Relaxed surfaces of WTiV2 (Fm-3m)

Miller indices refer to the conventional cell with roughly a = 6.2 Å. A slab's termination, or an adsorbate's site, needn't be the most stable one. Unless it was free, the lattice is the bulk crystal's, which may come from another functional.

A (100) slab (4 Ti, 8 V and 4 W atoms, net moment 10.8 μB), relaxed in r2SCAN with the first 8 atoms held:
16
Lattice="4.3943 0 0 0 4.3943 0 0 0 25.6152" pbc="T T F"
Ti 0 0 10.477
W 2.197 2.197 10.477
V 2.197 0 12.031
V 0 2.197 12.031
W 0 0 13.584
Ti 2.197 2.197 13.584
V 2.197 0 15.138
V 0 2.197 15.138
Ti 2.197 2.197 7.446
W 0 0 7.667
V 2.197 0 8.915
V 0 2.197 8.915
Ti 0 0 16.676
W 2.197 2.197 16.693
V 2.197 0 18.206
V 0 2.197 18.206

A (110) slab (5 Ti, 10 V and 5 W atoms, net moment 16.6 μB), relaxed in r2SCAN:
20
Lattice="4.3943 0 0 0 6.2144 0 0 0 23.5285" pbc="T T F"
V 2.197 1.507 7.411
Ti 0 3.107 7.431
V 2.197 4.707 7.411
W 0 0 7.615
W 2.197 3.107 9.536
Ti 2.197 0 9.592
V 0 1.552 9.569
V 0 4.663 9.569
W 0 0 11.764
V 2.197 1.567 11.764
Ti 0 3.107 11.764
V 2.197 4.648 11.764
Ti 2.197 0 13.936
V 0 1.552 13.96
W 2.197 3.107 13.992
V 0 4.663 13.96
W 0 0 15.914
V 2.197 1.507 16.117
Ti 0 3.107 16.098
V 2.197 4.707 16.117

A (310) slab (11 Ti, 22 V and 11 W atoms, net moment 31.6 μB), relaxed in r2SCAN:
44
Lattice="6.2144 0 0 0 9.8259 0 0 0 24.5659" pbc="T T F"
V 1.504 2.06 7.459
V 4.711 2.06 7.459
Ti 0 7.08 7.506
W 3.107 6.899 7.73
Ti 3.107 0.013 8.291
V 1.573 4.969 8.372
V 4.641 4.969 8.372
W 0 0.122 8.471
W 3.107 2.955 9.324
Ti 0 2.981 9.385
V 1.562 7.874 9.353
V 4.652 7.874 9.353
V 1.562 0.987 10.289
V 4.653 0.987 10.289
W 0 5.902 10.288
Ti 3.107 5.896 10.363
V 1.554 3.938 11.315
V 4.66 3.938 11.315
Ti 0 8.853 11.308
W 3.107 8.868 11.288
W 0 1.965 12.283
Ti 3.107 1.965 12.283
V 1.542 6.878 12.283
V 4.673 6.878 12.283
Ti 0 4.903 13.258
W 3.107 4.888 13.278
V 1.554 9.818 13.251
V 4.66 9.818 13.251
Ti 3.107 7.86 14.203
V 1.562 2.943 14.277
V 4.653 2.943 14.277
W 0 7.855 14.278
Ti 0 0.949 15.181
W 3.107 0.976 15.242
V 1.562 5.883 15.213
V 4.652 5.883 15.213
W 0 3.808 16.095
V 1.573 8.787 16.194
V 4.641 8.787 16.194
Ti 3.107 3.918 16.274
W 3.107 6.857 16.836
V 1.504 1.87 17.106
V 4.711 1.87 17.106
Ti 0 6.676 17.06

A (331) slab (16 Ti, 32 V and 16 W atoms, net moment 37.3 μB), relaxed in r2SCAN:
64
Lattice="4.3943 0 0 0 19.1542 0 0 0 26.1455" pbc="T T F"
Ti 0 3.09 7.562
V 2.197 1.495 7.81
V 0 11.079 7.938
W 0 0.044 8.326
W 2.197 9.524 8.358
V 0 8.142 8.528
V 2.197 17.672 8.47
Ti 2.197 6.462 8.754
Ti 0 16.121 8.845
V 0 5.097 9.248
V 2.197 14.489 9.173
W 2.197 3.555 9.48
W 0 13.119 9.642
V 0 2.056 9.841
V 2.197 11.607 9.826
Ti 2.197 0.521 10.235
Ti 0 10.11 10.28
V 2.197 8.585 10.581
V 0 18.154 10.563
W 2.197 16.627 10.874
W 0 7.073 10.966
V 2.197 5.566 11.265
V 0 15.104 11.253
Ti 2.197 13.614 11.645
Ti 0 4.031 11.69
V 2.197 2.536 12
V 0 12.106 12.019
W 0 1.011 12.371
W 2.197 10.573 12.412
V 2.197 18.638 12.725
V 0 9.057 12.76
Ti 2.197 7.564 13.09
Ti 0 17.135 13.055
V 0 6.061 13.42
V 2.197 15.641 13.385
W 0 14.125 13.734
W 2.197 4.533 13.775
V 0 3.008 14.146
V 2.197 12.593 14.127
Ti 2.197 1.514 14.456
Ti 0 11.085 14.5
V 2.197 9.594 14.892
V 0 19.133 14.881
W 2.197 17.626 15.18
W 0 8.072 15.271
V 2.197 6.545 15.582
V 0 16.113 15.564
Ti 0 5.024 15.91
Ti 2.197 14.588 15.866
V 2.197 3.489 16.305
V 0 13.092 16.32
W 2.197 11.58 16.504
W 0 1.99 16.666
V 2.197 0.448 16.897
V 0 10.21 16.973
Ti 2.197 8.578 17.301
Ti 0 18.237 17.391
V 2.197 16.557 17.617
V 0 7.027 17.676
W 2.197 5.501 17.82
W 0 15.175 17.788
V 2.197 13.619 18.208
V 0 4.05 18.335
Ti 2.197 2.454 18.584

A (531) slab (10 Ti, 20 V and 10 W atoms, net moment 30.9 μB), relaxed in r2SCAN with the first 16 atoms held:
40
Lattice="7.6111 0 0 -1.2685 7.5046 0 0 0 24.9817" pbc="T T F"
W 3.806 5.789 10.521
V 3.806 0.643 10.784
Ti 2.537 3.002 11.047
V 1.269 5.36 11.309
W 1.269 0.214 11.572
V 0 2.573 11.834
Ti 6.343 4.932 12.097
V 5.074 7.29 12.36
W 5.074 2.144 12.622
V 3.806 4.503 12.885
Ti 2.537 6.861 13.147
V 2.537 1.715 13.41
W 1.269 4.074 13.673
V 0 6.433 13.935
Ti 0 1.287 14.198
V 6.343 3.645 14.46
V 6.405 2.295 7.766
W -1.256 7.457 7.762
Ti 5.213 4.71 8.015
V 3.893 7.099 8.244
W 3.881 1.889 8.625
V 2.571 4.196 8.693
Ti 1.261 6.609 8.937
V 1.255 1.491 9.24
W 0.003 3.856 9.514
V 6.353 6.237 9.79
Ti 6.353 1.082 10.039
V 5.09 3.427 10.245
W 5.094 6.005 14.773
V 5.068 0.86 14.992
Ti 3.798 3.213 15.179
V 2.555 5.58 15.484
W 2.549 0.425 15.71
V 1.257 2.751 16.026
Ti 0.032 5.168 16.277
V -0.004 0.094 16.555
W 6.25 2.376 16.596
V 5.071 4.678 16.997
Ti 3.716 7.165 17.204
V 3.697 2.039 17.438

A (531) slab (10 Ti, 20 V and 10 W atoms, net moment 31.2 μB), relaxed in r2SCAN with the first 16 atoms held:
40
Lattice="7.6111 0 0 -1.2685 7.5046 0 0 0 24.9817" pbc="T T F"
Ti 1.269 6.647 10.521
V 1.269 1.501 10.784
W 0 3.86 11.047
V 6.343 6.218 11.309
Ti 6.343 1.072 11.572
V 5.074 3.431 11.834
W 3.806 5.789 12.097
V 3.806 0.643 12.36
Ti 2.537 3.002 12.622
V 1.269 5.36 12.885
W 1.269 0.214 13.147
V 0 2.573 13.41
Ti 6.343 4.932 13.673
V 5.074 7.29 13.935
W 5.074 2.144 14.198
V 3.806 4.503 14.46
Ti 5.314 0.59 7.585
V 3.853 3.176 7.738
V 2.608 0.327 8.196
W 2.589 5.516 8.188
Ti 1.227 2.726 8.443
V 0.035 5.139 8.711
W 0.045 0.014 9.109
V 6.338 2.327 9.261
Ti 5.1 4.775 9.415
V 3.807 7.066 9.776
W 3.809 1.92 9.954
V 2.537 4.29 10.255
Ti 2.531 6.867 14.709
V 2.539 1.709 14.97
W 1.278 4.071 15.244
V 0.007 6.433 15.506
Ti -0.012 1.26 15.758
V 6.35 3.696 16.014
W 5.005 6.001 16.089
V 5.045 0.868 16.508
Ti 3.799 3.236 16.747
W 2.526 0.565 17.026
V 2.504 5.627 17.011
V 1.2 2.838 17.471

A (331) slab (8 Ti, 16 V and 8 W atoms, net moment 22.7 μB), relaxed in r2SCAN with the first 12 atoms held:
32
Lattice="4.3943 0 0 2.1971 9.5771 0 0 0 25.7891" pbc="T T F"
W 4.394 7.057 10.934
V 2.197 5.545 11.291
Ti 4.394 4.032 11.647
V 2.197 2.52 12.003
W 4.394 1.008 12.36
V 4.394 9.073 12.716
Ti 2.197 7.561 13.073
V 4.394 6.049 13.429
W 2.197 4.537 13.786
V 4.394 3.024 14.142
Ti 2.197 1.512 14.498
V 0 0 14.855
Ti 4.394 3.081 7.562
V 2.197 1.474 7.805
W 0 0 8.325
V 4.394 8.071 8.497
Ti 2.197 6.467 8.726
V 4.394 5.062 9.255
W 2.197 3.551 9.475
V 4.394 2.028 9.831
Ti 2.197 0.514 10.231
V 2.197 8.553 10.563
W 4.394 8.089 15.231
V 2.197 6.539 15.576
Ti 4.394 5.039 15.926
V 2.197 3.493 16.333
W 4.394 2.018 16.496
V 2.197 0.628 16.952
Ti 2.197 8.578 17.305
V 4.394 7.078 17.638
W 2.197 5.627 17.777
V 4.394 4.018 18.252

A (210) slab (16 Ti, 32 V and 16 W atoms, net moment 47.5 μB), relaxed in r2SCAN:
64
Lattice="6.2144 0 0 0 13.8959 0 0 0 25.8567" pbc="T T F"
Ti 3.107 0.332 7.577
W 0 0.074 7.758
V 1.522 11.921 8.126
V 4.693 11.921 8.126
V 1.61 4.955 8.152
V 4.605 4.955 8.152
Ti 0 2.83 8.703
Ti 3.107 9.745 8.816
W 3.107 2.915 8.919
W 0 9.808 8.987
V 1.508 7.647 9.442
V 4.706 7.647 9.442
V 1.544 0.725 9.509
V 4.67 0.725 9.509
W 0 5.564 10.132
W 3.107 12.517 10.125
Ti 3.107 5.589 10.189
Ti 0 12.51 10.194
V 1.544 3.494 10.828
V 4.671 3.494 10.828
V 1.551 10.42 10.839
V 4.664 10.42 10.839
W 0 1.422 11.545
Ti 0 8.332 11.534
W 3.107 8.34 11.503
Ti 3.107 1.411 11.575
V 1.552 6.267 12.241
V 4.662 6.267 12.241
V 1.567 13.205 12.246
V 4.647 13.205 12.246
Ti 0 4.184 12.928
W 3.107 4.181 12.916
W 0 11.104 12.94
Ti 3.107 11.101 12.929
V 1.54 2.08 13.611
V 4.675 2.08 13.611
V 1.555 9.018 13.616
V 4.659 9.018 13.616
Ti 3.107 6.953 14.323
Ti 0 13.875 14.281
W 3.107 13.863 14.312
W 0 6.946 14.354
V 1.557 4.865 15.018
V 4.658 4.865 15.018
V 1.563 11.791 15.029
V 4.651 11.791 15.029
W 0 2.769 15.732
Ti 3.107 2.775 15.662
Ti 0 9.696 15.668
W 3.107 9.721 15.724
V 1.563 0.665 16.348
V 4.651 0.665 16.348
V 1.599 7.639 16.414
V 4.616 7.639 16.414
W 3.107 5.477 16.869
W 0 12.37 16.937
Ti 0 5.541 17.041
Ti 3.107 12.455 17.154
V 1.586 3.364 17.731
V 4.629 3.364 17.731
V 1.498 10.33 17.704
V 4.717 10.33 17.704
W 3.107 1.316 18.099
Ti 0 1.057 18.279

A (210) slab (8 Ti, 16 V and 8 W atoms, net moment 23.8 μB), relaxed in r2SCAN with the first 12 atoms held:
32
Lattice="6.2144 0 0 -3.1072 6.9479 0 0 0 25.1619" pbc="T T F"
V -1.554 3.474 10.844
V 1.554 3.474 10.844
W 0 1.39 11.539
Ti 3.107 1.39 11.539
V -1.554 6.253 12.234
V 1.554 6.253 12.234
Ti 0 4.169 12.928
W 3.107 4.169 12.928
V 1.554 2.084 13.623
V 4.661 2.084 13.623
Ti 0 0 14.318
W 3.107 0 14.318
Ti 3.107 0.266 7.564
W 0 0.094 7.732
V -1.603 4.978 8.087
V 1.603 4.978 8.087
Ti 0 2.815 8.724
W 3.107 2.854 8.908
V 1.545 0.709 9.495
V 4.669 0.709 9.495
W 0 5.559 10.106
Ti 3.107 5.55 10.162
V -1.558 4.866 15.002
V 1.558 4.866 15.002
W 0 2.799 15.713
Ti 3.107 2.753 15.668
V 1.509 0.689 16.408
V 4.706 0.689 16.408
W 3.107 5.447 16.861
Ti 0 5.54 17.011
V 1.583 3.436 17.688
V 4.632 3.436 17.688

A (211) slab (9 Ti, 18 V and 9 W atoms, net moment 27.6 μB), relaxed in r2SCAN:
36
Lattice="4.3943 0 0 0 10.7637 0 0 0 24.8881" pbc="T T F"
V 2.197 1.024 7.483
V 2.197 6.281 7.475
Ti 2.197 9.082 7.461
W 2.197 3.648 7.708
Ti 0 5.355 8.624
V 0 8.117 8.638
W 0 0.011 8.671
V 0 2.692 8.714
Ti 2.197 1.801 9.946
V 2.197 4.468 9.927
W 2.197 7.199 9.872
V 2.197 9.882 9.866
V 0 0.909 11.19
W 0 3.596 11.221
V 0 6.289 11.157
Ti 0 9.003 11.155
W 2.197 0 12.444
Ti 2.197 5.382 12.444
V 2.197 8.065 12.401
V 2.197 2.699 12.487
Ti 0 1.76 13.733
V 0 4.475 13.731
W 0 7.168 13.667
V 0 9.855 13.698
Ti 2.197 8.963 14.942
V 2.197 0.881 15.022
W 2.197 3.565 15.016
V 2.197 6.296 14.961
V 0 2.647 16.25
V 0 8.072 16.174
W 0 10.752 16.217
Ti 0 5.408 16.264
W 2.197 7.116 17.18
Ti 2.197 1.681 17.427
V 2.197 4.483 17.413
V 2.197 9.74 17.405

A (221) slab (10 Ti, 20 V and 10 W atoms, net moment 19 μB), relaxed in r2SCAN:
40
Lattice="4.3943 0 0 0 13.1828 0 0 0 25.0974" pbc="T T F"
V 2.197 1.493 7.572
Ti 2.197 6.637 8.068
W 0 13.151 8.156
V 0 5.027 8.469
V 2.197 11.798 8.479
Ti 0 10.152 8.888
W 2.197 3.683 9.058
V 0 2.211 9.39
V 2.197 8.837 9.515
W 0 7.328 9.906
Ti 2.197 0.766 10.004
V 2.197 5.879 10.425
V 0 12.461 10.459
Ti 0 4.414 11.005
W 2.197 10.988 11.011
V 2.197 2.941 11.52
V 0 9.521 11.487
W 0 1.467 12.057
Ti 2.197 8.048 12.061
V 0 6.602 12.526
V 2.197 13.172 12.571
W 2.197 5.124 13.041
Ti 0 11.727 13.037
V 0 3.651 13.578
V 2.197 10.253 13.61
Ti 2.197 2.178 14.093
W 0 8.786 14.086
V 2.197 7.314 14.639
V 0 0.712 14.672
Ti 0 5.825 15.094
W 2.197 12.447 15.192
V 0 10.937 15.583
V 2.197 4.38 15.708
W 0 2.909 16.039
Ti 2.197 9.623 16.209
V 2.197 1.564 16.628
V 0 7.976 16.618
W 2.197 6.623 16.941
Ti 0 13.137 17.03
V 0 5.099 17.526
